Relaxed structures: P4/mmm Sr2Nb5O9(001) on P6/mmm NbB2(0001)

6 cells of Sr2Nb5O9(001) on 12 of NbB2(0001), with [120] along [11-20]; the film is strained by +1.9% and −4.8% in the plane and +1.1% along its normal. The learned potential PET-MAD placed the film on the substrate, for up to three pairs of terminations. DFT then relaxed up to 6 Å on each side of the interface, with the rest of the substrate held and the rest of the film rigid, and the same atoms of each slab alone.

The strained slab of P4/mmm Sr2Nb5O9(001) alone (30 Nb, 54 O and 12 Sr atoms), relaxed in r2SCAN+rVV10:
96
Lattice="-9.2947 0 0 3.0982 -10.7326 0 0 0 24" pbc="T T F"
O 0.97 -9.636 6.921
O -3.379 -8.03 6.921
O -0.576 -4.282 6.919
O -4.931 -2.655 6.919
O -6.644 -6.094 6.992
O -8.191 -0.718 6.992
Sr -2.484 -10.653 7.168
Sr -5.857 -8.806 7.215
Sr 0.047 -6.899 7.166
Sr -4.03 -5.289 7.17
Sr -7.406 -3.44 7.215
Sr -1.507 -1.529 7.168
O -1.207 -8.787 8.631
O -2.756 -3.421 8.621
O -1.999 -6.109 8.681
O -3.547 -0.742 8.679
Nb 0.58 -9.689 8.836
Nb -3.007 -7.896 8.835
Nb -0.97 -4.323 8.832
Nb -4.556 -2.529 8.832
O 2.4 -10.602 9.015
O -4.054 -9.703 8.999
O 1.63 -7.894 8.968
O -4.828 -6.997 8.983
Nb -6.635 -6.114 8.982
O 0.851 -5.236 9.017
O -5.603 -4.336 8.991
O 0.08 -2.528 8.959
O -6.378 -1.63 8.983
Nb -8.184 -0.748 8.982
O 0.474 -9.711 10.814
O -2.903 -7.879 10.814
O -1.075 -4.342 10.812
O -4.452 -2.515 10.811
O -6.627 -6.127 10.91
O -8.181 -0.765 10.91
Sr -2.235 -10.587 11.074
Sr -5.852 -8.8 11.058
Sr -0.181 -7.01 11.074
Sr -3.786 -5.221 11.075
Sr -7.401 -3.433 11.059
Sr -1.728 -1.643 11.077
O 2.405 -10.591 12.822
O -4.047 -9.697 12.823
O -1.21 -8.802 12.822
O 1.633 -7.908 12.823
O -4.824 -7.014 12.822
O -1.982 -6.119 12.823
O 0.856 -5.225 12.822
O -5.596 -4.33 12.823
O -2.759 -3.436 12.822
O 0.084 -2.542 12.823
O -6.373 -1.647 12.822
O -3.531 -0.753 12.823
Nb 0.6 -9.695 12.953
Nb -3.015 -7.907 12.953
Nb -6.63 -6.118 12.953
Nb -0.95 -4.329 12.953
Nb -4.564 -2.54 12.953
Nb -8.179 -0.751 12.953
O -2.241 -10.59 14.874
O -5.856 -8.801 14.874
O -0.176 -7.012 14.874
O -3.79 -5.224 14.874
O -7.405 -3.435 14.874
O -1.725 -1.646 14.874
Nb 2.411 -10.592 15.014
Nb -4.051 -9.699 15.025
Nb -1.203 -8.803 15.014
Nb 1.63 -7.91 15.025
Nb -4.818 -7.014 15.014
Nb -1.985 -6.121 15.025
Nb 0.862 -5.226 15.014
Nb -5.6 -4.332 15.025
Nb -2.753 -3.437 15.014
Nb 0.08 -2.544 15.025
Nb -6.367 -1.648 15.014
Nb -3.534 -0.755 15.025
Nb 0.602 -9.689 16.984
Nb -3.013 -7.9 16.984
Nb -6.627 -6.112 16.984
Nb -0.947 -4.323 16.984
Nb -4.562 -2.534 16.984
Nb -8.176 -0.745 16.984
O 2.407 -10.59 17.103
O -4.048 -9.693 17.085
O -1.208 -8.802 17.103
O 1.632 -7.905 17.085
O -4.822 -7.013 17.103
O -1.983 -6.116 17.085
O 0.858 -5.224 17.103
O -5.597 -4.327 17.085
O -2.757 -3.435 17.103
O 0.083 -2.538 17.085
O -6.372 -1.646 17.103
O -3.532 -0.75 17.085
